Relaxed structures from a DFT study of interstitial H in amorphous In-Ga-Zn oxide (In:Ga:Zn = 2:1:1)

They can include metastable forms and reference structures, such as a clean host or a free molecule. Learned potentials proposed many of the starting structures, and made any amorphous part.

A periodic cell (Ga18HIn36O99Zn18, charge -1), relaxed in HSE06:
172
Lattice="12.996 0 0 0 12.996 0 0 0 12.996" pbc="T T T"
In 0.823 6.686 0.016
O 10.329 2.336 0.131
O 5.346 8.434 0.125
O 10.783 12.588 0.121
O 3.228 0.958 0.159
O 2.97 6.217 0.156
Zn 4.174 11.736 0.151
O 5.368 2.592 0.317
In 10.425 6.433 0.407
O 8.229 12.742 0.4
In 7.383 8.637 0.471
In 12.042 3.561 0.959
O 5.481 12.859 1.047
Ga 9.659 0.782 1.134
In 4.821 6.717 1.117
O 8.993 7.649 1.239
O 1.098 10.4 1.166
Zn 8.678 3.851 1.28
Zn 2.52 4.426 1.384
Ga 2.562 9.046 1.429
Zn 5.801 4.03 1.531
O 0.604 5.04 1.506
O 8.11 2.033 1.597
O 10.403 4.709 1.787
O 3.704 10.631 1.831
Zn 7.039 12.017 1.838
O 1.009 0.343 1.907
O 1.149 7.834 1.859
O 7.092 10.14 1.901
In 4.271 1.317 1.985
O 11.545 7.301 2.069
O 6.443 7.489 2.367
O 4.227 5.192 2.454
O 3.797 8.083 2.48
O 10.889 10.149 2.542
O 2.755 2.889 2.599
O 7.353 4.56 2.609
In 12.828 9.437 2.583
In 5.35 9.468 2.748
In 2.126 11.782 2.674
O 12.177 2.474 2.788
O 10.037 0.407 2.933
In 9.897 8.344 2.907
O 5.469 2.556 3.154
In 0.146 6.371 3.186
In 1.114 1.873 3.405
Ga 7.212 6.207 3.39
O 6.903 12.931 3.541
O 3.264 0.334 3.646
In 7.409 1.976 3.57
Ga 10.152 4.924 3.593
Zn 10.231 11.51 3.728
Ga 10.816 1.827 3.818
Zn 4.116 3.71 3.847
O 9.021 6.359 3.929
Zn 3.66 6.581 3.897
O 1.019 10.637 3.898
O 9.579 3.239 4.176
O 11.745 5.285 4.387
O 1.821 6.111 4.422
O 12.915 8.163 4.469
O 5.904 10.128 4.655
O 9.713 8.903 4.857
Ga 6.867 11.754 4.932
O 6.419 6.566 5.045
O 0.932 3.129 5.126
O 8.715 11.563 5.169
O 1.022 0.556 5.253
O 3.67 7.911 5.32
O 11.521 11.268 5.319
O 4.125 4.733 5.43
Ga 2.93 0.444 5.489
O 11.022 1.356 5.571
O 7.443 2.267 5.608
Zn 8.898 7.255 5.716
In 0.591 11.526 5.744
In 11.609 9.092 5.777
In 2.031 4.635 5.92
In 1.659 7.845 5.903
In 5.549 8.452 5.923
O 2.804 11.691 6.07
Ga 11.77 5.524 6.218
Zn 10.362 12.651 6.202
Zn 12.837 1.984 6.262
O 5.896 12.468 6.349
In 9.235 3.133 6.389
In 6.014 5.097 6.498
O 10.694 6.977 6.518
Zn 8.981 10.177 6.515
O 7.653 8.628 6.615
O 3.802 1.526 6.69
O 0.433 6.084 6.748
O 0.664 9.549 6.746
In 5.919 1.565 6.825
O 8.137 4.899 6.932
O 11.113 4.034 7.03
In 4.337 11.503 7.415
O 4.697 9.429 7.629
O 10.615 9.52 7.576
O 5.524 3.539 7.78
O 9.533 12.009 7.789
O 2.203 4.418 7.943
O 5.901 6.79 7.892
O 2.306 7.484 8.014
O 12.811 11.939 7.992
O 12.719 1.925 8.17
O 9.7 2.209 8.189
Zn 10.608 7.705 8.297
Ga 7.31 7.937 8.272
O 7.024 1.355 8.587
In 1.176 10.411 8.599
Ga 11.328 3.084 8.745
In 3.598 3.161 8.682
Zn 8.544 5.25 8.792
In 1.018 5.991 8.807
Ga 3.641 8.441 8.797
O 2.441 12.196 8.805
O 8.861 7.202 9.01
In 11.077 11.087 8.975
In 8.9 0.532 9.105
In 0.924 0.581 9.16
O 5.16 11.827 9.283
O 12.089 7.134 9.496
O 7.418 9.201 9.528
O 12.558 4.46 9.579
Zn 5.387 6.029 9.634
Zn 6.657 3.066 9.656
O 2.7 9.689 9.812
Zn 5.944 0.457 9.957
O 4.882 2.152 10.036
O 9.91 4.632 9.985
O 2.104 2.223 10.056
O 7.004 4.969 10.101
O 4.076 4.769 10.179
O 12.846 10.05 10.202
O 4.498 7.698 10.278
O 10.434 12.591 10.34
O 10.269 9.604 10.402
Zn 3.452 11.521 10.362
O 11.005 2.485 10.546
In 6.578 10.722 10.501
O 7.768 12.385 10.525
Ga 11.331 5.675 10.562
Ga 8.792 8.398 10.714
Ga 11.763 8.531 10.815
O 1.407 5.8 10.939
In 0.788 3.557 11.048
O 0.277 0.032 11.084
O 7.962 2.311 11.179
Ga 9.524 3.293 11.4
O 10.385 7.234 11.436
Ga 3.118 5.376 11.547
H 5.61 0.396 11.631
O 4.864 10.581 11.625
In 11.515 0.909 11.702
O 7.617 7.349 11.717
Ga 4.26 8.824 11.723
In 3.906 2.335 11.802
Ga 7.332 5.562 11.858
In 9.321 11.619 11.902
O 8.138 9.933 11.965
In 1.101 10.094 11.987
O 2.431 11.706 12.059
O 11.958 5.26 12.338
O 12.847 8.373 12.282
O 2.547 3.771 12.397
O 8.866 4.736 12.537
O 0.113 2.323 12.611
O 2.643 8.783 12.57
In 6.883 1.245 12.77
In 1.299 0.435 12.854
O 5.9 5.333 12.959

A periodic cell (Ga18HIn36O99Zn18, charge +1), relaxed in r2SCAN:
172
Lattice="12.996 0 0 0 12.996 0 0 0 12.996" pbc="T T T"
O 3.345 1.043 0.104
O 2.981 6.349 0.087
O 5.251 8.518 0.07
Zn 4.121 11.837 0.177
O 10.454 2.215 0.322
O 10.999 12.469 0.274
In 10.521 6.512 0.405
O 8.398 12.583 0.449
In 7.305 8.617 0.486
O 5.58 12.918 0.92
In 12.099 3.534 1.03
Zn 8.852 3.67 1.093
In 4.804 6.753 1.082
Ga 9.768 0.665 1.238
Zn 5.992 3.867 1.205
O 9.01 7.695 1.159
O 1.015 10.451 1.292
Zn 2.508 4.447 1.398
O 8.159 1.926 1.526
O 0.608 5.06 1.502
Ga 2.498 9.124 1.459
O 10.427 4.725 1.715
O 1.117 0.433 1.922
O 1.151 7.844 1.903
O 7.075 10.183 1.919
O 3.654 10.757 1.856
Zn 7.083 12.078 1.873
In 4.211 1.214 2.026
O 11.53 7.338 2.137
O 6.462 7.479 2.283
O 4.096 5.303 2.435
O 3.791 8.189 2.439
O 7.432 4.475 2.454
O 2.764 2.873 2.576
O 10.804 10.136 2.581
In 12.751 9.396 2.666
In 5.3 9.587 2.744
O 5.488 2.649 2.77
In 2.034 11.806 2.794
O 12.181 2.478 2.889
In 9.802 8.319 2.936
O 10.071 0.335 3.042
Ga 7.212 6.125 3.246
In 0.142 6.349 3.2
In 1.138 1.91 3.48
In 7.413 2.179 3.471
Ga 10.136 4.896 3.527
O 6.902 0.066 3.556
Zn 4.18 3.768 3.679
O 3.268 0.351 3.771
Zn 3.551 6.688 3.76
Zn 10.24 11.485 3.807
Ga 10.816 1.791 3.88
O 8.993 6.317 3.877
O 0.924 10.645 4.01
O 9.529 3.204 4.132
O 11.712 5.261 4.368
O 1.831 6.072 4.429
O 12.903 8.129 4.528
O 5.873 10.164 4.689
O 6.348 6.43 4.881
O 9.689 8.777 4.92
Ga 6.856 11.802 4.896
O 0.923 3.139 5.191
O 8.669 11.534 5.238
O 3.654 7.911 5.256
O 0.967 0.552 5.351
O 4.209 4.417 5.429
O 11.428 11.25 5.43
O 7.176 2.739 5.524
Ga 2.856 0.435 5.613
O 10.884 1.39 5.673
Zn 8.904 6.986 5.79
In 5.593 8.292 5.794
In 2.14 4.604 5.916
In 1.655 7.835 5.914
In 11.583 9.037 5.87
In 0.496 11.525 5.877
Ga 11.839 5.515 6.198
O 2.764 11.664 6.152
Zn 12.765 2.058 6.318
In 6.146 4.868 6.261
O 5.834 12.547 6.258
Zn 10.239 12.634 6.292
In 9.301 3.149 6.366
Zn 8.894 9.974 6.358
O 10.751 6.949 6.58
O 7.616 8.455 6.572
In 5.864 1.627 6.711
O 0.494 6.083 6.75
O 3.74 1.536 6.829
O 8.285 5.071 6.786
O 0.627 9.499 6.843
O 11.241 3.973 6.956
In 4.442 11.315 7.26
O 4.876 9.284 7.564
O 10.468 9.549 7.628
O 5.521 3.647 7.885
O 5.879 6.696 7.881
O 2.303 4.415 7.957
O 2.433 7.431 7.998
O 9.476 12.226 7.968
O 12.75 11.894 8.065
O 12.673 1.915 8.223
O 9.631 2.406 8.276
Zn 10.568 7.718 8.332
Ga 7.202 7.953 8.284
O 7.04 1.345 8.398
In 3.504 2.916 8.606
Zn 8.539 5.307 8.703
Ga 3.779 8.383 8.729
In 1.183 10.357 8.7
Ga 11.353 3.169 8.752
In 1.09 5.986 8.789
O 2.348 12.171 8.907
O 8.798 7.252 9.019
In 10.956 11.154 9.014
Zn 5.367 5.361 9.136
In 0.822 0.541 9.241
O 5.135 11.62 9.178
In 8.862 0.723 9.321
Zn 5.798 0.332 9.512
O 12.104 7.233 9.509
Zn 6.682 2.92 9.639
O 12.616 4.518 9.554
O 7.331 9.226 9.562
O 10.014 4.732 9.8
O 2.859 9.595 9.807
O 4.887 1.937 9.951
O 7.092 4.823 10.034
O 2.08 2.193 10.115
O 4.13 4.553 10.291
O 12.837 10.076 10.292
O 4.605 7.726 10.397
Zn 3.422 11.531 10.36
Ga 11.394 5.754 10.528
O 10.235 9.706 10.543
O 11.082 2.573 10.602
H 5.568 7.624 10.556
In 6.591 10.775 10.631
O 10.229 12.593 10.556
Ga 8.735 8.371 10.716
O 7.198 12.738 10.817
O 8.189 2.182 10.916
O 1.49 5.856 10.899
Ga 11.736 8.572 10.858
Ga 9.514 3.442 11.115
In 0.806 3.625 11.075
O 0.186 12.993 11.17
O 10.307 7.26 11.401
Ga 3.187 5.412 11.549
O 7.448 7.335 11.635
In 3.975 2.472 11.718
O 4.794 10.716 11.657
In 11.458 0.947 11.807
Ga 7.271 5.521 11.778
Ga 4.066 9.007 11.751
O 8.1 9.929 11.992
O 2.385 11.761 12.104
In 0.892 10.276 12.153
In 9.622 11.331 12.167
O 12.02 5.356 12.289
O 2.58 3.833 12.448
O 8.842 4.664 12.396
O 12.69 8.436 12.42
In 7.081 1.029 12.593
O 0.165 2.369 12.63
O 2.466 8.89 12.585
O 5.793 2.614 12.722
In 1.36 0.552 12.847
O 5.834 5.339 12.9
In 0.857 6.773 12.991

A periodic cell (Ga18HIn36O99Zn18, charge +1), relaxed in HSE06:
172
Lattice="12.996 0 0 0 12.996 0 0 0 12.996" pbc="T T T"
O 2.991 6.403 0.039
In 0.862 6.76 0.014
O 3.324 1.075 0.104
O 5.286 8.489 0.072
Zn 4.099 11.826 0.167
O 10.954 12.463 0.251
O 10.471 2.2 0.359
In 10.541 6.535 0.416
O 8.374 12.599 0.442
In 7.33 8.609 0.499
O 5.544 12.925 0.911
In 12.102 3.537 1.046
Zn 8.878 3.658 1.099
In 4.81 6.735 1.082
Ga 9.754 0.658 1.245
Zn 6.021 3.841 1.187
O 9.046 7.726 1.178
O 1.021 10.439 1.3
Zn 2.494 4.418 1.411
O 8.161 1.924 1.543
O 0.611 5.069 1.513
Ga 2.505 9.123 1.46
O 10.438 4.733 1.716
O 1.131 0.434 1.925
O 1.164 7.845 1.915
O 7.044 10.183 1.897
O 3.652 10.75 1.861
Zn 7.049 12.081 1.854
In 4.187 1.216 2.023
O 11.552 7.327 2.145
O 6.471 7.453 2.27
O 4.05 5.314 2.424
O 3.808 8.19 2.426
O 7.432 4.466 2.46
O 2.758 2.857 2.601
O 10.848 10.117 2.611
In 12.786 9.401 2.692
In 5.298 9.584 2.74
O 5.481 2.636 2.752
In 2.042 11.807 2.783
O 12.197 2.48 2.899
In 9.848 8.31 2.95
O 10.094 0.335 3.038
Ga 7.223 6.116 3.248
In 0.149 6.356 3.214
In 1.138 1.898 3.494
In 7.393 2.161 3.466
Ga 10.15 4.897 3.529
O 6.909 0.051 3.55
Zn 4.197 3.782 3.662
O 3.28 0.329 3.767
Zn 3.519 6.708 3.751
Zn 10.271 11.487 3.805
Ga 10.821 1.795 3.878
O 9 6.311 3.875
O 0.952 10.658 4.01
O 9.552 3.212 4.142
O 11.718 5.279 4.374
O 1.82 6.073 4.451
O 12.917 8.14 4.546
O 5.88 10.149 4.676
O 6.356 6.428 4.882
O 9.714 8.762 4.922
Ga 6.873 11.789 4.884
O 0.949 3.116 5.203
O 8.681 11.521 5.225
O 3.644 7.922 5.258
O 0.991 0.535 5.355
O 4.218 4.428 5.418
O 11.455 11.246 5.431
O 7.195 2.699 5.51
Ga 2.877 0.423 5.614
O 10.902 1.386 5.664
Zn 8.914 6.983 5.788
In 5.588 8.281 5.782
In 2.153 4.59 5.906
In 1.654 7.826 5.941
In 11.594 9.046 5.878
In 0.517 11.518 5.871
Ga 11.838 5.52 6.205
O 2.788 11.672 6.194
Zn 12.768 2.048 6.322
In 6.135 4.886 6.275
Zn 8.902 9.96 6.338
O 5.861 12.531 6.252
Zn 10.264 12.629 6.294
In 9.302 3.163 6.358
O 10.755 6.952 6.59
O 7.607 8.458 6.568
In 5.885 1.615 6.704
O 3.773 1.536 6.81
O 8.272 5.056 6.785
O 0.493 6.072 6.762
O 0.635 9.514 6.851
O 11.228 3.984 6.959
In 4.489 11.288 7.234
O 4.871 9.263 7.55
O 10.471 9.556 7.619
O 5.524 3.642 7.878
O 2.31 4.39 7.936
O 5.905 6.674 7.874
O 2.438 7.389 7.989
O 9.473 12.243 7.964
O 12.702 11.904 8.078
O 12.662 1.927 8.229
O 9.62 2.422 8.262
Zn 10.575 7.731 8.339
Ga 7.2 7.953 8.276
O 7.027 1.33 8.398
In 3.511 2.908 8.6
Zn 8.539 5.322 8.703
Ga 3.729 8.411 8.711
In 1.132 10.41 8.708
Ga 11.344 3.177 8.755
In 1.102 5.946 8.783
O 2.281 12.212 8.945
O 8.796 7.27 9.02
In 10.923 11.157 9.013
Zn 5.379 5.352 9.139
O 5.109 11.616 9.166
In 0.79 0.574 9.268
In 8.863 0.741 9.298
Zn 5.79 0.324 9.513
O 12.097 7.238 9.524
Zn 6.665 2.912 9.639
O 12.607 4.511 9.57
O 7.267 9.18 9.6
O 2.798 9.623 9.741
O 10.016 4.749 9.803
O 4.869 1.931 9.949
O 7.1 4.819 10.041
O 2.079 2.224 10.115
O 4.132 4.558 10.289
O 12.832 10.096 10.331
Zn 3.388 11.514 10.345
O 4.58 7.772 10.367
Ga 11.401 5.761 10.541
H 5.546 7.701 10.462
O 10.228 9.698 10.528
O 10.2 12.601 10.547
O 11.038 2.564 10.6
In 6.568 10.766 10.628
Ga 8.735 8.364 10.724
O 7.165 12.717 10.827
O 8.175 2.164 10.893
O 1.49 5.812 10.884
Ga 11.742 8.579 10.868
Ga 9.478 3.449 11.079
In 0.819 3.635 11.082
O 0.164 0.066 11.193
O 10.317 7.273 11.42
Ga 3.188 5.409 11.545
O 4.773 10.701 11.643
In 3.974 2.478 11.715
O 7.497 7.32 11.681
In 11.424 0.959 11.816
Ga 7.271 5.516 11.787
Ga 4.098 8.985 11.787
O 8.092 9.933 11.986
In 9.58 11.353 12.143
O 2.358 11.781 12.111
In 0.906 10.266 12.165
O 12.024 5.386 12.304
O 8.822 4.625 12.39
O 12.727 8.418 12.41
O 2.608 3.845 12.465
In 7.063 1.015 12.579
O 0.167 2.411 12.638
O 2.492 8.926 12.589
O 5.799 2.599 12.697
In 1.35 0.579 12.852
O 5.835 5.327 12.905

A periodic cell (Ga18HIn36O99Zn18, charge +1), relaxed in r2SCAN:
172
Lattice="12.996 0 0 0 12.996 0 0 0 12.996" pbc="T T T"
In 0.964 6.736 0.009
O 10.384 2.308 0.138
O 5.267 8.503 0.076
O 3.449 1.606 0.187
Zn 4.312 11.622 0.176
O 10.912 12.533 0.358
In 10.813 6.725 0.509
In 7.325 8.591 0.483
O 8.325 12.649 0.497
O 5.522 12.941 0.897
In 12.064 3.596 0.956
Zn 8.793 3.832 1.132
In 4.801 6.746 1.083
O 9.147 7.848 1.12
Ga 9.693 0.778 1.246
Zn 5.992 3.878 1.243
O 0.972 10.529 1.252
Zn 2.486 4.338 1.407
Ga 2.486 9.152 1.383
O 0.62 5.109 1.526
O 8.236 2.027 1.599
O 10.44 4.838 1.692
O 1.327 0.524 1.878
O 1.148 7.901 1.88
O 7.025 10.193 1.886
O 3.662 10.719 1.857
Zn 7.015 12.087 1.89
In 4.161 1.216 2.087
O 11.555 7.433 2.344
O 6.491 7.487 2.28
O 4.033 5.298 2.386
O 3.769 8.178 2.397
O 7.407 4.529 2.463
O 10.808 10.198 2.62
O 2.741 2.903 2.725
In 12.749 9.427 2.675
O 12.144 2.462 2.791
O 5.49 2.655 2.768
In 5.294 9.535 2.78
In 2.064 11.822 2.762
O 10.036 0.383 3.043
In 9.754 8.409 2.98
Ga 7.214 6.152 3.288
In 0.181 6.377 3.256
In 1.079 1.924 3.494
In 7.404 2.152 3.497
Ga 10.152 4.952 3.519
O 6.872 0.053 3.566
Zn 4.214 3.81 3.695
Zn 3.527 6.713 3.735
O 3.369 0.243 3.818
Zn 10.25 11.553 3.835
Ga 10.799 1.835 3.865
O 8.991 6.354 3.897
O 0.933 10.676 3.972
O 9.543 3.261 4.133
O 11.723 5.267 4.377
O 1.859 6.06 4.451
O 12.96 8.159 4.576
O 5.888 10.123 4.717
O 6.317 6.397 4.89
Ga 6.848 11.782 4.905
O 9.697 8.784 4.969
O 0.834 3.151 5.192
O 3.652 7.979 5.205
O 0.998 0.532 5.326
O 8.662 11.532 5.255
O 4.213 4.433 5.446
O 7.176 2.694 5.533
O 11.433 11.264 5.47
Ga 2.886 0.383 5.632
O 10.89 1.381 5.644
Zn 8.918 6.967 5.834
In 5.584 8.229 5.837
In 0.504 11.507 5.85
In 2.138 4.555 5.909
In 1.669 7.844 5.927
In 11.589 9.02 5.91
Ga 11.817 5.478 6.212
O 2.74 11.632 6.246
Zn 12.749 2.033 6.327
In 9.29 3.137 6.349
In 6.147 4.838 6.297
O 5.803 12.508 6.253
Zn 10.242 12.649 6.335
Zn 8.862 9.961 6.376
O 10.761 6.935 6.621
O 7.621 8.404 6.599
In 5.856 1.589 6.743
O 0.481 6.031 6.72
O 3.729 1.518 6.838
O 8.288 5.04 6.819
O 0.598 9.528 6.861
O 11.21 3.951 6.982
In 4.48 11.19 7.239
O 4.889 9.17 7.635
O 10.43 9.504 7.649
O 5.872 6.621 7.819
O 5.511 3.582 7.891
O 2.302 4.345 7.947
O 2.381 7.385 7.929
O 9.439 12.186 7.985
O 12.629 1.843 8.206
O 9.604 2.316 8.212
O 12.663 11.857 8.214
Ga 7.174 7.862 8.301
O 7.013 1.276 8.433
Zn 10.517 7.685 8.389
In 3.469 2.839 8.656
In 1.067 5.916 8.728
In 1.173 10.42 8.701
Ga 11.305 3.084 8.764
Zn 8.587 5.18 8.758
Ga 3.696 8.287 8.784
In 10.864 11.065 9.043
O 2.289 12.246 9.007
Zn 5.339 5.357 9.127
O 8.76 7.139 9.06
O 5.149 11.624 9.14
In 0.762 0.561 9.332
In 8.873 0.682 9.344
O 12.641 4.425 9.541
O 7.393 9.199 9.51
Zn 5.741 0.343 9.586
Zn 6.706 2.884 9.611
O 12.027 7.144 9.586
O 2.859 9.684 9.65
O 10.04 4.523 9.859
O 4.872 1.964 10.042
O 7.041 4.793 10.009
O 1.996 2.194 10.178
O 4.074 4.559 10.271
Zn 3.483 11.53 10.332
O 4.196 7.433 10.409
O 11.049 2.31 10.521
Ga 11.445 5.57 10.537
O 10.316 9.389 10.53
O 12.995 10.012 10.475
In 6.557 10.7 10.566
O 10.234 12.433 10.61
Ga 8.688 8.34 10.698
O 1.452 5.979 10.815
O 7.154 12.653 10.844
O 8.2 2.073 10.896
Ga 11.952 8.542 10.852
In 0.892 3.743 11.146
Ga 9.585 3.228 11.302
Ga 3.26 5.848 11.285
O 0.295 12.823 11.361
O 10.094 6.778 11.469
H 9.414 6.09 11.622
O 4.776 10.532 11.573
O 7.523 7.272 11.719
Ga 4.038 8.788 11.728
In 4.172 2.921 11.776
Ga 7.153 5.462 11.753
In 11.549 0.856 11.868
O 8.124 9.909 11.954
In 1.022 10.769 12.151
O 2.686 12.063 12.163
O 8.722 4.582 12.339
O 12.083 5.129 12.274
In 9.525 11.37 12.285
O 2.582 4.156 12.439
In 7.016 0.997 12.532
O 12.35 7.994 12.539
O 2.394 9.143 12.501
O 0.168 2.369 12.613
O 6.038 2.754 12.663
In 1.625 0.831 12.793
O 5.716 5.307 12.867
O 3.058 6.694 12.894

A periodic cell (Ga18HIn36O99Zn18, charge +1), relaxed in HSE06:
172
Lattice="12.996 0 0 0 12.996 0 0 0 12.996" pbc="T T T"
In 0.971 6.719 0.026
O 10.376 2.326 0.12
O 5.292 8.471 0.055
O 3.403 1.597 0.175
Zn 4.292 11.608 0.157
O 10.844 12.557 0.35
In 10.816 6.741 0.524
In 7.341 8.59 0.483
O 8.276 12.723 0.513
In 12.064 3.605 0.947
O 5.479 12.95 0.884
In 4.808 6.741 1.08
O 9.165 7.878 1.143
Zn 6.004 3.878 1.239
Zn 8.794 3.878 1.162
O 0.978 10.524 1.242
Ga 9.674 0.818 1.258
Zn 2.483 4.345 1.409
Ga 2.497 9.148 1.384
O 0.62 5.123 1.538
O 8.273 2.078 1.667
O 10.457 4.86 1.7
O 6.992 10.209 1.835
O 3.666 10.707 1.848
O 1.306 0.513 1.886
O 1.159 7.904 1.888
Zn 6.967 12.104 1.881
In 4.148 1.241 2.061
O 11.574 7.438 2.348
O 6.494 7.5 2.279
O 4.025 5.31 2.382
O 3.787 8.178 2.387
O 7.392 4.564 2.463
O 2.738 2.898 2.717
In 12.777 9.425 2.675
O 10.852 10.194 2.653
In 2.091 11.827 2.732
O 12.155 2.483 2.785
O 5.489 2.647 2.765
In 5.307 9.526 2.765
O 10.064 0.401 3.039
In 9.795 8.416 2.991
Ga 7.218 6.174 3.297
In 0.189 6.388 3.268
In 1.079 1.927 3.484
In 7.38 2.124 3.511
Ga 10.172 4.971 3.529
O 6.876 0.037 3.574
Zn 4.218 3.819 3.681
Zn 3.517 6.729 3.735
O 3.386 0.244 3.783
Zn 10.284 11.574 3.837
Ga 10.81 1.856 3.866
O 8.997 6.362 3.901
O 0.998 10.652 3.933
O 9.58 3.291 4.162
O 11.736 5.297 4.389
O 1.855 6.065 4.463
O 12.973 8.173 4.598
O 5.91 10.107 4.691
O 6.315 6.412 4.896
Ga 6.867 11.768 4.908
O 9.722 8.783 4.968
O 0.878 3.122 5.196
O 3.643 7.984 5.216
O 8.681 11.524 5.245
O 1.03 0.511 5.301
O 4.216 4.443 5.435
O 7.197 2.659 5.529
O 11.493 11.274 5.47
Ga 2.918 0.388 5.603
O 10.937 1.378 5.63
Zn 8.933 6.981 5.836
In 5.575 8.24 5.832
In 0.576 11.477 5.782
In 2.146 4.553 5.902
In 1.668 7.839 5.945
In 11.599 9.044 5.917
Ga 11.818 5.497 6.225
O 2.778 11.646 6.227
Zn 12.773 2.008 6.322
In 9.291 3.175 6.339
In 6.129 4.866 6.311
O 5.829 12.487 6.263
Zn 8.867 9.954 6.361
Zn 10.307 12.651 6.354
O 10.769 6.954 6.636
O 7.612 8.408 6.597
In 5.885 1.576 6.745
O 0.488 6.017 6.732
O 3.768 1.511 6.815
O 8.266 5.038 6.826
O 0.614 9.566 6.859
O 11.196 3.981 6.993
In 4.488 11.19 7.241
O 4.869 9.172 7.622
O 10.429 9.521 7.636
O 5.869 6.618 7.823
O 5.514 3.58 7.882
O 2.323 4.335 7.931
O 2.369 7.37 7.928
O 9.45 12.22 7.985
O 12.636 1.848 8.204
O 9.601 2.338 8.181
Ga 7.174 7.853 8.293
O 12.599 11.861 8.329
O 7.021 1.272 8.439
Zn 10.523 7.708 8.408
In 3.472 2.825 8.64
In 1.078 5.88 8.727
In 1.12 10.451 8.719
Ga 11.305 3.082 8.757
Zn 8.598 5.178 8.773
Ga 3.665 8.302 8.775
O 2.245 12.262 9.001
Zn 5.342 5.347 9.133
O 8.755 7.141 9.058
In 10.808 11.057 9.064
O 5.128 11.626 9.14
In 8.906 0.725 9.324
In 0.731 0.566 9.357
O 7.363 9.181 9.519
Zn 5.76 0.334 9.58
Zn 6.688 2.885 9.612
O 12.642 4.4 9.555
O 12.026 7.118 9.598
O 2.821 9.702 9.605
O 10.046 4.503 9.883
O 4.859 1.954 10.031
O 7.042 4.795 10.016
O 1.993 2.208 10.163
O 4.077 4.554 10.282
Zn 3.453 11.519 10.31
O 4.165 7.443 10.397
O 10.987 2.244 10.487
O 10.321 9.326 10.473
O 0.018 9.972 10.52
Ga 11.454 5.55 10.553
In 6.527 10.681 10.56
O 10.175 12.42 10.617
Ga 8.681 8.34 10.687
O 1.455 5.957 10.802
O 8.174 2.059 10.892
Ga 11.958 8.512 10.86
O 7.109 12.621 10.879
In 0.896 3.738 11.155
Ga 9.569 3.206 11.315
Ga 3.252 5.841 11.279
O 0.27 12.832 11.383
O 10.113 6.736 11.499
H 9.43 6.056 11.647
O 4.758 10.508 11.559
O 7.561 7.27 11.735
Ga 4.044 8.764 11.738
In 4.131 2.895 11.756
Ga 7.161 5.466 11.756
In 11.525 0.851 11.871
O 8.129 9.914 11.943
O 2.662 12.058 12.149
In 1.033 10.745 12.157
O 8.707 4.564 12.343
O 12.114 5.101 12.277
In 9.425 11.445 12.293
O 2.577 4.151 12.44
In 6.957 0.993 12.5
O 12.357 7.951 12.542
O 2.413 9.139 12.511
O 0.151 2.365 12.608
O 5.982 2.732 12.673
In 1.588 0.814 12.808
O 5.737 5.315 12.877
O 3.057 6.686 12.888
